Relaxed surfaces of CdSb2O6 (P-31m)

Miller indices refer to the conventional cell with roughly a = 5.3 Å, c = 4.8 Å. A slab's termination, or an adsorbate's site, needn't be the most stable one. Unless it was free, the lattice is the bulk crystal's, which may come from another functional.

A (10-11) slab (4 Cd, 24 O and 8 Sb atoms), relaxed in r2SCAN+rVV10:
36
Lattice="5.3085 0 0 2.6543 6.6538 0 0 0 26.7578" pbc="T T F"
O 4.263 6.057 7.314
O 6.033 2.146 7.534
Sb 5.435 0.463 8.084
O 7.055 5.334 8.069
Cd 2.526 3.102 8.477
O 3.619 1.028 8.67
Sb 5.345 5.891 8.926
O 4.592 4.067 9.323
O 1.061 0.139 9.768
O 1.666 2.925 10.558
O 6.07 5.622 10.773
Sb 5.297 3.823 11.168
O 4.331 2.094 11.43
Cd 2.652 6.616 11.784
O 3.631 4.501 12.031
Sb 2.654 2.779 12.275
O 1.955 0.947 12.64
O 6.283 3.674 12.901
O 6.988 6.458 13.857
O 3.354 2.53 14.118
Sb 2.654 0.698 14.483
O 4.332 5.63 14.727
Cd 5.311 3.516 14.973
O 0.977 1.384 15.328
Sb 2.666 6.308 15.59
O 1.893 4.509 15.985
O 3.642 0.553 16.2
O 4.248 3.338 16.99
O 3.37 6.064 17.435
Sb 2.617 4.241 17.831
O 1.69 2.45 18.088
Cd 2.782 0.375 18.281
Sb 5.182 3.015 18.674
O 6.216 4.797 18.689
O 4.584 1.331 19.224
O 3.699 4.074 19.443

A (10-12) slab (5 Cd, 30 O and 10 Sb atoms), relaxed in r2SCAN+rVV10:
45
Lattice="5.3085 0 0 0 10.3769 0 0 0 24.8456" pbc="T T F"
O 2.224 8.998 7.202
O 3.094 1.99 7.426
O 4.344 7.145 7.927
Sb 2.342 0.391 8.031
Cd 2.707 3.957 8.368
O 1.735 6.082 8.443
O 0.616 0.772 8.559
Sb 2.732 7.851 8.779
O 4.678 4.587 9.238
O 3.33 9.724 9.375
Sb 0.039 6.489 9.477
O 1.039 8.163 9.802
O 1.662 3.13 10.14
O 3.663 7.086 10.411
Cd 5.289 10.257 10.4
O 4.278 2.122 10.672
Sb 5.288 3.81 10.974
O 0.723 5.64 11.165
O 1.922 0.63 11.493
Sb 2.646 2.481 11.746
O 3.619 4.214 12.011
O 4.348 9.465 12.266
Cd 2.654 6.303 12.423
O 0.96 3.142 12.579
O 1.69 8.393 12.835
Sb 2.662 10.125 13.099
O 3.386 1.6 13.352
O 4.585 6.966 13.681
Sb 0.02 8.797 13.871
O 1.03 0.108 14.174
Cd 0.02 2.35 14.445
O 1.645 5.52 14.434
O 3.646 9.476 14.705
O 4.269 4.444 15.044
Sb 5.27 6.117 15.369
O 1.978 2.882 15.47
O 0.63 8.02 15.607
Sb 2.576 4.756 16.067
O 4.692 1.458 16.287
O 3.573 6.525 16.403
Cd 2.602 8.65 16.477
Sb 2.966 1.839 16.815
O 0.964 5.461 16.919
O 2.215 0.24 17.42
O 3.085 3.609 17.644

A (2-1-12) slab (6 Cd, 36 O and 12 Sb atoms), relaxed in r2SCAN+rVV10:
54
Lattice="7.1637 0 0 0 9.1946 0 0 0 25.8731" pbc="T T F"
O 0.022 0 7.396
O 2.189 1.727 8.192
O 2.189 7.468 8.192
Cd 3.587 0 8.546
Sb 0.4 1.46 8.662
Sb 0.4 7.734 8.662
O 5.557 1.711 8.759
O 5.557 7.484 8.759
O 5.121 4.597 8.977
O 0.284 3.038 9.865
O 0.284 6.157 9.865
O 0.478 0 10.001
Sb 5.448 3.095 10.18
Sb 5.448 6.099 10.18
Cd 1.904 4.597 10.397
O 3.489 2.916 10.587
O 3.489 6.279 10.587
O 3.347 0 10.783
O 5.702 4.597 11.495
O 5.509 1.722 11.652
O 5.509 7.473 11.652
Sb 3.563 1.544 12.03
Sb 3.563 7.65 12.03
Cd 7.073 0 12.183
O 1.602 1.687 12.389
O 1.602 7.508 12.389
O 1.372 4.597 12.595
O 3.824 0 13.278
O 3.595 2.91 13.484
O 3.595 6.284 13.484
Cd 5.287 4.597 13.69
Sb 1.633 3.053 13.844
Sb 1.633 6.142 13.844
O 6.851 2.875 14.221
O 6.851 6.319 14.221
O 6.659 0 14.379
O 1.849 4.597 15.09
O 1.708 1.681 15.286
O 1.708 7.513 15.286
Cd 3.293 0 15.476
Sb 6.912 1.502 15.693
Sb 6.912 7.693 15.693
O 4.719 4.597 15.872
O 4.912 1.56 16.008
O 4.912 7.635 16.008
O 0.076 0 16.896
O 6.804 2.887 17.114
O 6.804 6.308 17.114
Sb 4.797 3.137 17.211
Sb 4.797 6.058 17.211
Cd 1.61 4.597 17.327
O 3.008 2.871 17.681
O 3.008 6.324 17.681
O 5.175 4.597 18.477

A (11-22) slab (6 Cd, 36 O and 12 Sb atoms), relaxed in r2SCAN+rVV10:
54
Lattice="7.1637 0 0 0 9.1946 0 0 0 23.9564" pbc="T T F"
O 6.463 0 7.203
O 6.027 2.688 7.444
O 6.027 6.507 7.444
O 1.79 2.849 7.571
O 1.79 6.345 7.571
O 1.757 0 7.738
Sb 0.468 1.57 7.778
Sb 0.468 7.624 7.778
Cd 4.128 0 7.864
Cd 1.946 4.597 8.99
O 4.285 4.597 8.954
O 4.069 1.699 9.203
O 4.069 7.496 9.203
Sb 5.524 3.068 9.298
Sb 5.524 6.127 9.298
O 6.973 1.647 9.619
O 6.779 4.597 9.599
O 6.973 7.548 9.619
O 2.336 0 10.755
O 2.153 2.915 10.92
O 2.153 6.279 10.92
Sb 3.573 1.53 11.136
Sb 3.573 7.665 11.136
Cd 7.159 0 11.22
O 5.019 2.911 11.219
O 5.019 6.284 11.219
O 4.822 0 11.418
O 0.375 4.597 12.539
O 0.178 1.687 12.737
Cd 5.202 4.597 12.736
O 0.178 7.508 12.737
Sb 1.624 3.067 12.821
Sb 1.624 6.127 12.821
O 3.044 1.682 13.037
O 3.044 7.513 13.037
O 2.861 4.597 13.201
O 5.388 2.951 14.337
O 5.388 6.244 14.337
O 5.582 0 14.358
Sb 6.836 1.529 14.658
Sb 6.836 7.665 14.658
O 1.128 2.899 14.754
O 1.128 6.296 14.754
O 0.912 0 15.002
Cd 3.251 0 14.966
Cd 1.069 4.597 16.093
Sb 4.729 3.027 16.178
O 3.439 4.597 16.218
Sb 4.729 6.168 16.178
O 3.406 1.748 16.385
O 3.406 7.447 16.385
O 6.333 1.91 16.512
O 6.333 7.285 16.512
O 5.897 4.597 16.754

A (10-11) slab (6 Cd, 36 O and 12 Sb atoms), relaxed in r2SCAN+rVV10 with the first 18 atoms held:
54
Lattice="5.3085 0 0 2.6543 6.6538 0 0 0 33.4048" pbc="T T F"
O 6.992 6.439 13.837
O 3.368 2.531 14.136
Sb 2.654 0.68 14.487
O 4.338 5.585 14.731
Cd 5.309 3.477 15.041
O 0.97 1.369 15.351
Sb 2.654 6.275 15.595
O 1.941 4.424 15.946
O 3.625 0.515 16.244
O 4.338 3.263 17.16
O 3.368 6.008 17.459
Sb 2.654 4.157 17.81
O 1.684 2.409 18.054
Cd 2.654 0.301 18.364
O 6.279 4.847 18.674
Sb 5.309 3.098 18.918
O 4.595 1.248 19.269
O 3.625 3.993 19.568
O 4.27 6.045 7.325
O 6.039 2.136 7.541
Sb 5.441 0.453 8.09
O 7.062 5.323 8.084
Cd 2.524 3.094 8.499
O 3.625 1.019 8.678
Sb 5.352 5.881 8.938
O 4.599 4.061 9.342
O 1.068 0.138 9.774
O 1.667 2.923 10.579
O 6.073 5.621 10.788
Sb 5.299 3.824 11.192
O 4.328 2.097 11.447
Cd 2.657 6.622 11.778
O 3.63 4.507 12.043
Sb 2.655 2.787 12.298
O 1.954 0.95 12.655
O 6.28 3.666 12.927
O 1.683 0.113 20.478
O 6.009 2.829 20.75
Sb 5.308 0.992 21.107
O 6.988 5.925 21.362
Cd 2.652 3.81 21.627
O 3.635 1.682 21.958
Sb 5.318 6.608 22.213
O 4.544 4.811 22.617
O 0.988 0.855 22.825
O 1.586 3.641 23.631
O 6.018 6.371 24.063
Sb 5.265 4.551 24.466
O 4.338 2.76 24.726
Cd 5.439 0.685 24.906
Sb 2.522 3.325 25.315
O 3.555 5.109 25.32
O 1.923 1.643 25.864
O 6.347 4.387 26.08
